Relaxed point defects in TaNaN2 (P2/c)

Each is one defect in a periodic cell, named by the atoms that it adds and removes. Nearby atoms may have rearranged, and its site needn't be the most stable one. Unless it was free, the lattice is the bulk crystal's, which may come from another functional.

One N vacancy (N47Na24Ta24), relaxed in r2SCAN:
95
Lattice="7.5613 6.2535 -5.1647 15.1227 0 -10.3294 -10.1845 0 -5.1647" pbc="T T T"
N 12.846 5.478 -18.168
N 10.486 3.914 -17.956
Na 8.296 3.902 -16.784
Ta 11.29 5.437 -16.762
Ta 17.277 5.357 -16.68
N 6.127 0.792 -15.612
N 6.11 3.926 -15.574
N 12.037 3.92 -15.605
N 9.675 2.347 -15.38
N 9.672 5.463 -15.388
N 15.6 5.478 -15.395
Na 7.481 2.355 -14.193
Na 13.399 2.378 -14.198
Ta 4.533 3.938 -14.242
Ta 10.326 3.914 -14.228
Na 7.469 5.507 -14.189
Na 13.379 5.467 -14.19
Na 19.31 5.479 -14.162
Ta 4.476 0.815 -14.133
Ta 16.3 3.919 -14.12
N 5.285 2.33 -12.999
N 11.157 2.305 -12.99
N 5.285 5.466 -12.994
N 11.199 5.485 -12.997
N 17.116 5.451 -12.992
N 2.934 0.795 -12.824
N 2.923 3.924 -12.794
N 8.848 3.921 -12.814
N 14.76 3.929 -12.825
Ta 3.715 5.415 -11.67
Na 0.765 0.78 -11.62
Na 6.662 0.783 -11.605
Na 12.586 0.774 -11.603
Ta 15.537 2.285 -11.596
Ta 3.719 2.358 -11.59
Na 0.735 3.913 -11.621
Na 6.68 3.888 -11.624
Na 12.603 3.932 -11.638
Ta 9.609 5.476 -11.635
Ta 15.581 5.475 -11.601
Ta 9.744 2.418 -11.514
N 10.363 0.79 -10.475
N -1.438 0.793 -10.44
N 4.463 0.792 -10.413
N -1.452 3.917 -10.413
N 4.47 3.916 -10.434
N 10.408 3.921 -10.438
N 8.035 2.333 -10.234
N 2.112 2.362 -10.221
N 13.944 2.351 -10.223
N 2.108 5.481 -10.207
N 8.026 5.477 -10.22
N 13.946 5.465 -10.22
Ta 8.701 0.81 -9.073
Ta -3.03 3.942 -9.08
Ta 2.779 3.931 -9.065
Ta -3.091 0.822 -9.024
Ta 2.941 0.789 -9.011
Na -0.09 2.336 -9.027
Na 5.816 2.372 -9.025
Na 11.749 2.363 -8.994
Ta 8.734 3.955 -8.973
Na -0.086 5.482 -9.035
Na 5.839 5.464 -9.036
Na 11.735 5.48 -9.035
N -2.275 2.335 -7.835
N 3.638 2.332 -7.829
N 9.553 2.352 -7.834
N 3.591 5.518 -7.83
N 9.554 5.457 -7.834
N -4.624 0.792 -7.657
N 7.204 0.797 -7.65
N 7.2 3.921 -7.662
N 1.278 0.795 -7.64
N 1.29 3.926 -7.636
Na -0.917 0.778 -6.451
Ta 2.051 2.296 -6.474
Ta 8.024 2.311 -6.452
Ta -3.853 2.388 -6.493
Na -0.882 3.916 -6.457
Na 5.039 3.884 -6.47
Na -6.797 0.782 -6.443
Na 5.026 0.78 -6.443
Ta 7.983 5.493 -6.436
N 2.853 3.919 -5.263
N -3.076 0.796 -5.241
N 2.818 0.794 -5.25
N 0.468 2.333 -5.054
N 6.381 2.345 -5.052
N 6.381 5.457 -5.061
Ta -4.527 0.787 -3.942
Ta 1.224 0.815 -3.903
Na 4.175 2.362 -3.868
N 1.991 2.351 -2.672
N -0.366 0.794 -2.462
